Relaxed surfaces of CsGe8Nb32Te32 (P4/m)

Miller indices refer to the conventional cell with roughly a = 10.5 Å, c = 19.5 Å. A slab's termination, or an adsorbate's site, needn't be the most stable one. Unless it was free, the lattice is the bulk crystal's, which may come from another functional.

A (110) slab (3 Cs, 24 Ge, 96 Nb and 96 Te atoms), relaxed in r2SCAN+rVV10 with the first 57 atoms held:
219
Lattice="14.7808 0 0 0 19.5457 0 0 0 38.7108" pbc="T T F"
Nb 8.137 0 17.122
Nb 8.136 4.89 17.121
Nb 8.141 9.773 17.121
Nb 8.136 14.656 17.121
Nb 6.325 2.446 17.249
Nb 6.329 7.33 17.248
Nb 6.329 12.215 17.248
Nb 6.325 17.1 17.249
Te 10.942 0 17.592
Te 10.936 4.883 17.594
Te 10.938 9.773 17.599
Te 10.936 14.663 17.594
Te 3.615 2.439 18.111
Te 3.625 7.328 18.103
Te 3.625 12.218 18.103
Te 3.615 17.107 18.111
Nb 9.496 2.446 18.29
Nb 9.498 7.33 18.294
Nb 9.498 12.215 18.294
Nb 9.496 17.1 18.29
Nb 5.157 0 18.609
Nb 5.156 4.89 18.609
Nb 5.156 9.773 18.605
Nb 5.156 14.656 18.609
Cs 0 0 19.355
Ge 7.39 1.225 19.355
Ge 7.39 3.67 19.355
Ge 7.39 6.113 19.355
Ge 7.39 8.553 19.355
Ge 7.39 10.993 19.355
Ge 7.39 13.433 19.355
Ge 7.39 15.876 19.355
Ge 7.39 18.321 19.355
Nb 9.624 0 20.102
Nb 9.625 4.89 20.101
Nb 9.625 9.773 20.106
Nb 9.625 14.656 20.101
Nb 5.284 2.446 20.421
Nb 5.283 7.33 20.417
Nb 5.283 12.215 20.417
Nb 5.284 17.1 20.421
Te 11.165 2.439 20.6
Te 11.156 7.328 20.607
Te 11.156 12.218 20.607
Te 11.165 17.107 20.6
Te 3.839 0 21.118
Te 3.845 4.883 21.117
Te 3.843 9.773 21.112
Te 3.845 14.663 21.117
Nb 8.456 2.446 21.461
Nb 8.452 7.33 21.463
Nb 8.452 12.215 21.463
Nb 8.456 17.1 21.461
Nb 6.644 0 21.589
Nb 6.644 4.89 21.59
Nb 6.64 9.773 21.59
Nb 6.644 14.656 21.59
Te 1.212 2.439 8.128
Te 1.214 7.326 8.121
Te 1.214 12.219 8.121
Te 1.212 17.107 8.128
Te 12.978 0 8.374
Te 12.972 4.88 8.368
Te 12.973 9.773 8.363
Te 12.972 14.666 8.368
Nb 0.725 4.886 9.65
Nb 0.725 9.773 9.647
Nb 0.725 14.659 9.65
Nb 0.731 0 9.653
Nb 13.7 2.442 9.803
Nb 13.703 7.33 9.797
Nb 13.703 12.216 9.797
Nb 13.7 17.103 9.803
Te 3.551 0 10.088
Te 3.535 4.885 10.084
Te 3.533 9.773 10.085
Te 3.535 14.661 10.084
Te 10.992 2.437 10.698
Te 11.003 7.327 10.687
Te 11.003 12.218 10.687
Te 10.992 17.109 10.698
Nb 2.1 2.447 10.822
Nb 2.099 7.331 10.818
Nb 2.099 12.215 10.818
Nb 2.1 17.098 10.822
Nb 12.547 0 11.178
Nb 12.541 4.89 11.174
Nb 12.539 9.773 11.167
Nb 12.541 14.656 11.174
Ge 0.006 1.224 11.899
Ge 0.003 3.669 11.897
Ge 0.002 6.112 11.894
Ge 0.001 8.553 11.893
Ge 0.001 10.993 11.893
Ge 0.002 13.434 11.894
Ge 0.003 15.877 11.897
Ge 0.006 18.322 11.899
Cs 7.467 0 12.468
Nb 2.253 0 12.618
Nb 2.249 4.892 12.614
Nb 2.247 9.773 12.615
Nb 2.249 14.653 12.614
Nb 12.687 2.448 12.984
Nb 12.684 7.331 12.976
Nb 12.684 12.215 12.976
Nb 12.687 17.098 12.984
Te 3.792 2.441 13.118
Te 3.78 7.33 13.115
Te 3.78 12.215 13.115
Te 3.792 17.104 13.118
Te 11.263 0 13.715
Te 11.259 4.884 13.701
Te 11.255 9.773 13.694
Te 11.259 14.662 13.701
Nb 1.092 2.447 13.994
Nb 1.084 7.331 13.99
Nb 1.084 12.215 13.99
Nb 1.092 17.099 13.994
Nb 14.064 0 14.14
Nb 14.062 4.89 14.137
Nb 14.056 9.773 14.135
Nb 14.062 14.655 14.137
Te 1.805 0 15.429
Te 1.803 4.887 15.419
Te 1.797 9.773 15.419
Te 1.803 14.659 15.419
Te 8.638 2.438 15.58
Te 8.643 7.327 15.59
Te 8.643 12.218 15.59
Te 8.638 17.108 15.58
Te 13.579 2.442 15.685
Te 13.569 7.329 15.673
Te 13.569 12.217 15.673
Te 13.579 17.104 15.685
Te 5.61 0 15.818
Te 5.628 4.883 15.81
Te 5.632 9.773 15.808
Te 5.628 14.663 15.81
Te 9.171 0 22.893
Te 9.153 4.883 22.901
Te 9.148 9.773 22.903
Te 9.153 14.663 22.901
Te 1.202 2.442 23.026
Te 1.212 7.329 23.038
Te 1.212 12.217 23.038
Te 1.202 17.104 23.026
Te 6.143 2.438 23.131
Te 6.138 7.327 23.121
Te 6.138 12.218 23.121
Te 6.143 17.108 23.131
Te 12.976 0 23.282
Te 12.978 4.887 23.292
Te 12.983 9.773 23.292
Te 12.978 14.659 23.292
Nb 0.717 0 24.571
Nb 0.719 4.89 24.574
Nb 0.725 9.773 24.576
Nb 0.719 14.655 24.574
Nb 13.689 2.447 24.717
Nb 13.697 7.331 24.721
Nb 13.697 12.215 24.721
Nb 13.689 17.099 24.717
Te 3.518 0 24.995
Te 3.522 4.884 25.01
Te 3.526 9.773 25.017
Te 3.522 14.662 25.01
Te 10.988 2.441 25.593
Te 11.001 7.33 25.596
Te 11.001 12.215 25.596
Te 10.988 17.104 25.593
Nb 2.094 2.448 25.727
Nb 2.097 7.331 25.734
Nb 2.097 12.215 25.734
Nb 2.094 17.098 25.727
Nb 12.528 0 26.093
Nb 12.531 4.892 26.097
Nb 12.534 9.773 26.096
Nb 12.531 14.653 26.097
Cs 7.314 0 26.243
Ge 14.775 1.224 26.812
Ge 14.778 3.669 26.814
Ge 14.779 6.112 26.817
Ge -0.001 8.553 26.817
Ge -0.001 10.993 26.817
Ge 14.779 13.434 26.817
Ge 14.778 15.877 26.814
Ge 14.775 18.322 26.812
Nb 2.234 0 27.532
Nb 2.239 4.89 27.537
Nb 2.242 9.773 27.543
Nb 2.239 14.656 27.537
Nb 12.68 2.447 27.888
Nb 12.682 7.331 27.893
Nb 12.682 12.215 27.893
Nb 12.68 17.098 27.888
Te 3.789 2.437 28.013
Te 3.778 7.327 28.024
Te 3.778 12.218 28.024
Te 3.789 17.109 28.013
Te 11.23 0 28.623
Te 11.246 4.885 28.627
Te 11.248 9.773 28.626
Te 11.246 14.661 28.627
Nb 1.08 2.442 28.908
Nb 1.078 7.33 28.914
Nb 1.078 12.216 28.914
Nb 1.08 17.103 28.908
Nb 14.05 0 29.058
Nb 14.056 4.886 29.061
Nb 14.056 9.773 29.063
Nb 14.056 14.659 29.061
Te 1.803 0 30.337
Te 1.809 4.88 30.342
Te 1.808 9.773 30.347
Te 1.809 14.666 30.342
Te 13.569 2.439 30.583
Te 13.567 7.326 30.59
Te 13.567 12.219 30.59
Te 13.569 17.107 30.583

A (120) slab (3 Cs, 24 Ge, 96 Nb and 96 Te atoms), relaxed in r2SCAN+rVV10 with the first 130 atoms held:
219
Lattice="19.5457 0 0 0 23.3705 0 0 0 33.5811" pbc="T T F"
Te 0 20.286 12.666
Te 4.883 20.28 12.666
Te 9.773 20.28 12.661
Te 14.663 20.28 12.666
Te 0 2.887 12.864
Te 4.883 2.887 12.87
Te 9.773 2.881 12.87
Te 14.663 2.887 12.87
Nb 0 14.477 13.531
Nb 4.89 14.476 13.531
Nb 9.773 14.477 13.535
Nb 14.656 14.476 13.531
Te 2.439 23.333 13.603
Te 7.328 23.329 13.614
Te 12.218 23.329 13.614
Te 17.107 23.333 13.603
Nb 0 17.774 13.999
Nb 4.89 17.774 14
Nb 9.773 17.778 13.999
Nb 14.656 17.774 14
Te 2.439 5.525 14.416
Te 7.328 5.513 14.412
Te 12.218 5.513 14.412
Te 17.107 5.525 14.416
Nb 2.446 2.682 14.456
Nb 7.33 2.677 14.455
Nb 12.215 2.677 14.455
Nb 17.1 2.682 14.456
Cs 0 9.348 14.454
Te 2.439 13.172 14.491
Te 7.328 13.183 14.495
Te 12.218 13.183 14.495
Te 17.107 13.172 14.491
Nb 2.446 16.014 14.451
Nb 7.33 16.019 14.452
Nb 12.215 16.019 14.452
Nb 17.1 16.014 14.451
Nb 0 0.922 14.908
Nb 4.89 0.923 14.907
Nb 9.773 0.919 14.908
Nb 14.656 0.923 14.907
Te 2.439 18.734 15.304
Te 7.328 18.738 15.293
Te 12.218 18.738 15.293
Te 17.107 18.734 15.304
Nb 0 4.22 15.376
Nb 4.89 4.221 15.376
Nb 9.773 4.219 15.372
Nb 14.656 4.221 15.376
Te 0 15.81 16.043
Te 4.883 15.809 16.037
Te 9.773 15.815 16.037
Te 14.663 15.809 16.037
Te 0 21.781 16.241
Te 4.883 21.787 16.241
Te 9.773 21.787 16.246
Te 14.663 21.787 16.241
Nb 2.446 0.002 16.446
Nb 17.1 0.002 16.446
Nb 7.33 0.002 16.45
Nb 12.215 0.002 16.45
Ge 1.225 2.337 16.791
Ge 3.67 2.337 16.791
Ge 6.113 2.337 16.791
Ge 8.553 2.337 16.791
Ge 10.993 2.337 16.791
Ge 13.433 2.337 16.791
Ge 15.876 2.337 16.791
Ge 18.321 2.337 16.791
Nb 2.446 4.672 17.136
Nb 7.33 4.672 17.131
Nb 12.215 4.672 17.131
Nb 17.1 4.672 17.136
Te 0 6.264 17.34
Te 4.883 6.257 17.34
Te 9.773 6.258 17.335
Te 14.663 6.257 17.34
Te 0 12.235 17.538
Te 4.883 12.235 17.544
Te 9.773 12.23 17.544
Te 14.663 12.235 17.544
Nb 0 0.454 18.205
Nb 4.89 0.453 18.205
Nb 9.773 0.455 18.209
Nb 14.656 0.453 18.205
Te 2.439 9.311 18.277
Te 7.328 9.307 18.288
Te 12.218 9.307 18.288
Te 17.107 9.311 18.277
Nb 0 3.752 18.673
Nb 4.89 3.751 18.674
Nb 9.773 3.755 18.673
Nb 14.656 3.751 18.674
Nb 2.446 1.992 19.125
Nb 7.33 1.997 19.126
Nb 12.215 1.997 19.126
Nb 17.1 1.992 19.125
Nb 2.446 12.03 19.13
Nb 7.33 12.025 19.13
Nb 12.215 12.025 19.13
Nb 17.1 12.03 19.13
Te 2.439 14.873 19.09
Te 7.328 14.861 19.086
Te 12.218 14.861 19.086
Te 17.107 14.873 19.09
Cs 0 18.696 19.128
Te 2.439 22.52 19.165
Te 7.328 22.531 19.169
Te 12.218 22.531 19.169
Te 17.107 22.52 19.165
Nb 0 10.271 19.582
Nb 4.89 10.271 19.581
Nb 9.773 10.267 19.582
Nb 14.656 10.271 19.581
Te 2.439 4.711 19.978
Te 7.328 4.716 19.967
Te 12.218 4.716 19.967
Te 17.107 4.711 19.978
Nb 9.773 13.568 20.046
Nb 0 13.568 20.05
Nb 4.89 13.569 20.05
Nb 14.656 13.569 20.05
Te 0 1.788 20.717
Te 4.883 1.787 20.711
Te 9.773 1.793 20.712
Te 14.663 1.787 20.711
Te 0 7.759 20.915
Te 4.883 7.765 20.915
Te 9.773 7.764 20.92
Te 14.663 7.765 20.915
Te 0 16.918 8.19
Te 4.881 16.924 8.187
Te 9.773 16.918 8.186
Te 14.665 16.924 8.187
Te 2.44 13.99 8.942
Te 7.327 13.982 8.943
Te 12.219 13.982 8.943
Te 17.106 13.99 8.942
Te 7.328 19.538 9.741
Te 12.217 19.538 9.741
Te 2.436 19.557 9.741
Te 17.109 19.557 9.741
Nb 2.442 16.702 9.78
Nb 7.33 16.696 9.78
Nb 12.216 16.696 9.78
Nb 17.104 16.702 9.78
Nb 0 14.942 10.228
Nb 4.887 14.947 10.227
Nb 9.773 14.945 10.229
Nb 14.659 14.947 10.227
Cs 0 23.14 10.436
Nb 0 18.239 10.701
Nb 4.891 18.242 10.701
Nb 9.773 18.241 10.696
Nb 14.655 18.242 10.701
Te 0 12.417 11.558
Te 4.885 12.434 11.555
Te 9.773 12.435 11.561
Te 14.661 12.434 11.555
Nb 2.449 14.031 11.779
Nb 7.331 14.029 11.781
Nb 12.215 14.029 11.781
Nb 17.097 14.031 11.779
Ge 1.224 16.36 12.116
Ge 3.669 16.362 12.115
Ge 6.112 16.36 12.116
Ge 8.553 16.361 12.116
Ge 10.993 16.361 12.116
Ge 13.433 16.36 12.116
Ge 15.876 16.362 12.115
Ge 18.321 16.36 12.116
Nb 2.449 18.697 12.457
Nb 7.33 18.696 12.454
Nb 12.215 18.696 12.454
Nb 17.097 18.697 12.457
Nb 2.442 9.346 21.121
Nb 7.329 9.347 21.127
Nb 12.216 9.347 21.127
Nb 17.103 9.346 21.121
Ge 1.223 11.684 21.468
Ge 3.667 11.682 21.467
Ge 6.111 11.684 21.468
Ge 8.552 11.683 21.467
Ge 10.994 11.683 21.467
Ge 13.435 11.684 21.468
Ge 15.878 11.682 21.467
Ge 18.322 11.684 21.468
Nb 2.449 14.017 21.801
Nb 7.331 14.018 21.8
Nb 12.215 14.018 21.8
Nb 17.097 14.017 21.801
Te 0 15.632 22.018
Te 4.886 15.614 22.022
Te 9.773 15.61 22.019
Te 14.659 15.614 22.022
Nb 0 9.801 22.883
Nb 4.886 9.802 22.885
Nb 9.773 9.803 22.887
Nb 14.659 9.802 22.885
Nb 0 13.111 23.353
Nb 4.887 13.103 23.354
Nb 9.773 13.102 23.354
Nb 14.658 13.103 23.354
Te 2.441 8.512 23.835
Te 7.328 8.51 23.841
Te 12.218 8.51 23.841
Te 17.104 8.512 23.835
Nb 2.443 11.354 23.802
Nb 7.33 11.352 23.803
Nb 12.216 11.352 23.803
Nb 17.102 11.354 23.802
Te 2.441 14.068 24.637
Te 7.329 14.067 24.638
Te 12.217 14.067 24.638
Te 17.105 14.068 24.637
Te 0 11.133 25.388
Te 4.883 11.128 25.394
Te 9.773 11.129 25.396
Te 14.662 11.128 25.394

A (210) slab (3 Cs, 24 Ge, 96 Nb and 96 Te atoms), relaxed in r2SCAN+rVV10 with the first 122 atoms held:
219
Lattice="19.5457 0 0 0 23.3705 0 0 0 33.6778" pbc="T T F"
Te 2.439 11.698 12.864
Te 7.328 11.688 12.871
Te 12.218 11.688 12.871
Te 17.107 11.698 12.864
Nb 2.446 19.357 13.826
Nb 7.33 19.36 13.829
Nb 12.215 19.36 13.829
Nb 17.1 19.357 13.826
Nb 2.446 22.694 13.842
Nb 7.33 22.697 13.838
Nb 12.215 22.697 13.838
Nb 17.1 22.694 13.842
Te 0 8.874 14.043
Te 4.883 8.879 14.047
Te 14.663 8.879 14.047
Te 0 14.481 14.027
Te 4.883 14.477 14.033
Te 9.773 14.473 14.029
Te 14.663 14.477 14.033
Te 9.773 8.875 14.051
Cs 0 4.674 14.502
Nb 0 11.683 14.484
Nb 4.89 11.684 14.483
Nb 9.773 11.68 14.482
Nb 14.656 11.684 14.483
Nb 0 21.035 14.52
Nb 4.89 21.035 14.52
Nb 9.773 21.039 14.522
Nb 14.656 21.035 14.52
Te 0 0.474 14.96
Te 4.883 0.469 14.957
Te 9.773 0.473 14.953
Te 14.663 0.469 14.957
Te 0 18.238 14.976
Te 4.883 18.241 14.971
Te 9.773 18.245 14.975
Te 14.663 18.241 14.971
Nb 2.446 10.024 15.162
Nb 7.33 10.021 15.166
Nb 12.215 10.021 15.166
Nb 17.1 10.024 15.162
Nb 2.446 13.362 15.178
Nb 7.33 13.358 15.175
Nb 12.215 13.358 15.175
Nb 17.1 13.362 15.178
Te 2.439 21.02 16.14
Te 7.328 21.031 16.133
Te 12.218 21.031 16.133
Te 17.107 21.02 16.14
Te 2.439 7.71 16.826
Te 7.328 7.717 16.836
Te 12.218 7.717 16.836
Te 17.107 7.71 16.826
Nb 0 9.33 16.841
Nb 4.89 9.33 16.84
Nb 9.773 9.328 16.844
Nb 14.656 9.33 16.84
Ge 1.225 11.685 16.839
Ge 3.67 11.685 16.839
Ge 6.113 11.685 16.839
Ge 8.553 11.685 16.839
Ge 10.993 11.685 16.839
Ge 13.433 11.685 16.839
Ge 15.876 11.685 16.839
Ge 18.321 11.685 16.839
Nb 0 14.04 16.837
Nb 4.89 14.041 16.838
Nb 9.773 14.042 16.834
Nb 14.656 14.041 16.838
Te 7.328 15.653 16.842
Te 12.218 15.653 16.842
Te 2.439 15.66 16.852
Te 17.107 15.66 16.852
Te 7.328 2.34 17.545
Te 12.218 2.34 17.545
Te 2.439 2.35 17.538
Te 17.107 2.35 17.538
Nb 2.446 10.008 18.5
Nb 7.33 10.012 18.503
Nb 12.215 10.012 18.503
Nb 17.1 10.008 18.5
Nb 2.446 13.346 18.516
Nb 7.33 13.349 18.512
Nb 12.215 13.349 18.512
Nb 17.1 13.346 18.516
Te 0 5.133 18.702
Te 4.883 5.129 18.707
Te 9.773 5.125 18.703
Te 14.663 5.129 18.707
Te 0 22.896 18.718
Te 4.883 22.901 18.721
Te 9.773 22.897 18.725
Te 14.663 22.901 18.721
Nb 0 2.335 19.158
Nb 4.89 2.336 19.158
Nb 9.773 2.332 19.156
Nb 14.656 2.336 19.158
Nb 0 11.687 19.194
Nb 4.89 11.686 19.194
Nb 9.773 11.691 19.196
Nb 14.656 11.686 19.194
Cs 0 18.696 19.176
Te 4.883 8.893 19.645
Te 9.773 8.897 19.649
Te 14.663 8.893 19.645
Te 0 14.497 19.634
Te 4.883 14.492 19.631
Te 9.773 14.495 19.627
Te 14.663 14.492 19.631
Te 0 8.89 19.65
Nb 2.446 0.676 19.836
Nb 7.33 0.673 19.84
Nb 12.215 0.673 19.84
Nb 17.1 0.676 19.836
Nb 7.33 4.01 19.849
Nb 12.215 4.01 19.849
Nb 2.446 4.014 19.852
Nb 17.1 4.014 19.852
Te 2.439 11.672 20.814
Te 7.328 11.682 20.807
Te 12.218 11.682 20.807
Te 17.107 11.672 20.814
Te 2.44 21.044 8.205
Te 7.327 21.039 8.199
Te 12.219 21.039 8.199
Te 17.106 21.044 8.205
Te 0 18.227 9.341
Te 0 0.47 9.36
Te 4.882 0.473 9.36
Te 9.773 0.471 9.357
Te 14.664 0.473 9.36
Te 4.884 18.231 9.357
Te 9.773 18.23 9.361
Te 14.662 18.231 9.357
Nb 0 21.038 9.804
Nb 4.887 21.039 9.806
Nb 9.773 21.037 9.805
Nb 14.659 21.039 9.806
Cs 0 14.431 10.394
Nb 2.45 19.374 10.499
Nb 7.331 19.372 10.497
Nb 12.214 19.372 10.497
Nb 17.096 19.374 10.499
Nb 2.443 22.711 10.503
Nb 7.33 22.706 10.499
Nb 12.215 22.706 10.499
Nb 17.103 22.711 10.503
Nb 0 0.017 12.162
Nb 4.891 0.019 12.162
Nb 9.773 0.021 12.158
Nb 14.654 0.019 12.162
Te 2.438 1.644 12.187
Te 7.328 1.632 12.175
Te 12.217 1.632 12.175
Te 17.108 1.644 12.187
Te 2.441 17.057 12.164
Te 7.329 17.068 12.165
Te 12.217 17.068 12.165
Te 17.105 17.057 12.164
Nb 0 18.682 12.16
Nb 4.894 18.68 12.16
Nb 9.773 18.678 12.164
Nb 14.652 18.68 12.16
Ge 1.224 21.036 12.164
Ge 3.67 21.037 12.166
Ge 6.113 21.036 12.164
Ge 8.553 21.036 12.165
Ge 10.993 21.036 12.165
Ge 13.433 21.036 12.164
Ge 15.876 21.037 12.166
Ge 18.321 21.036 12.164
Ge 1.223 2.338 21.515
Ge 3.668 2.335 21.516
Ge 6.111 2.337 21.516
Ge 8.552 2.335 21.515
Ge 10.994 2.335 21.515
Ge 13.435 2.337 21.516
Ge 15.878 2.335 21.516
Ge 18.322 2.338 21.515
Nb 0 4.698 21.517
Nb 4.887 4.695 21.517
Nb 9.773 4.694 21.515
Nb 14.658 4.695 21.517
Te 2.441 6.302 21.518
Te 7.329 6.301 21.513
Te 12.217 6.301 21.513
Te 17.104 6.302 21.518
Te 2.439 21.725 21.488
Te 7.329 21.739 21.501
Te 12.217 21.739 21.501
Te 17.106 21.725 21.488
Nb 9.773 23.348 21.519
Nb 0 23.353 21.514
Nb 4.891 23.35 21.515
Nb 14.655 23.35 21.515
Nb 2.443 0.655 23.176
Nb 7.33 0.662 23.181
Nb 12.216 0.662 23.181
Nb 17.102 0.655 23.176
Nb 2.444 3.997 23.186
Nb 7.33 3.999 23.185
Nb 12.216 3.999 23.185
Nb 17.102 3.997 23.186
Nb 0 2.327 23.874
Nb 4.887 2.329 23.875
Nb 9.773 2.332 23.876
Nb 14.659 2.329 23.875
Te 0 5.133 24.318
Te 4.885 5.135 24.32
Te 9.773 5.138 24.318
Te 14.661 5.135 24.32
Te 0 22.892 24.314
Te 4.884 22.893 24.316
Te 9.773 22.897 24.32
Te 14.662 22.893 24.316
Te 2.442 2.32 25.474
Te 7.328 2.329 25.48
Te 12.218 2.329 25.48
Te 17.104 2.32 25.474

A (001) slab (1 Cs, 8 Ge, 32 Nb and 32 Te atoms), relaxed in r2SCAN+rVV10 with the first 36 atoms held:
73
Lattice="10.4516 0 0 0 10.4516 0 0 0 34.7124" pbc="T T F"
Te 3.959 1.475 13.08
Nb 6.275 3.115 13.08
Te 8.976 3.959 13.08
Nb 3.115 4.177 13.08
Nb 7.336 6.275 13.08
Te 1.475 6.492 13.08
Nb 4.177 7.336 13.08
Te 6.492 8.976 13.08
Ge 5.226 5.226 14.3
Te 7.003 1.678 15.525
Nb 4.486 2.985 15.523
Te 1.678 3.449 15.525
Nb 7.467 4.486 15.523
Nb 2.985 5.966 15.523
Te 8.774 7.003 15.525
Nb 5.966 7.467 15.523
Te 3.449 8.774 15.525
Ge 5.226 5.226 16.74
Te 3.964 1.473 17.97
Nb 6.278 3.119 17.963
Te 8.978 3.964 17.97
Nb 3.119 4.173 17.963
Nb 7.333 6.278 17.963
Te 1.473 6.487 17.97
Nb 4.173 7.333 17.963
Te 6.487 8.978 17.97
Ge 5.226 5.226 19.183
Te 7.015 1.676 20.414
Nb 4.49 2.983 20.407
Te 1.676 3.437 20.414
Nb 7.468 4.49 20.407
Nb 2.983 5.961 20.407
Te 8.775 7.015 20.414
Nb 5.961 7.468 20.407
Te 3.437 8.775 20.414
Ge 5.226 5.226 21.628
Te 3.964 1.642 7.903
Te 8.809 3.964 7.903
Te 1.642 6.487 7.903
Te 6.487 8.809 7.903
Nb 6.294 3.001 8.486
Nb 3.001 4.157 8.486
Nb 7.451 6.294 8.486
Nb 4.157 7.451 8.486
Ge 5.226 5.226 9.007
Nb 4.48 3.036 10.625
Nb 7.416 4.48 10.625
Nb 3.036 5.972 10.625
Nb 5.972 7.416 10.625
Te 7.002 1.597 10.729
Te 1.597 3.449 10.729
Te 8.855 7.002 10.729
Te 3.449 8.855 10.729
Ge 5.226 5.226 11.788
Cs 0 0 22.776
Te 3.998 1.469 22.896
Nb 6.29 3.129 22.886
Te 8.983 3.998 22.896
Nb 3.129 4.161 22.886
Nb 7.323 6.29 22.886
Te 1.469 6.453 22.896
Nb 4.161 7.323 22.886
Te 6.453 8.983 22.896
Ge 5.226 5.226 24.05
Nb 4.54 3.036 25.237
Nb 7.415 4.54 25.237
Nb 3.036 5.912 25.237
Nb 5.912 7.415 25.237
Te 7.038 1.742 25.271
Te 1.742 3.413 25.271
Te 8.71 7.038 25.271
Te 3.413 8.71 25.271
Ge 5.226 5.226 26.606
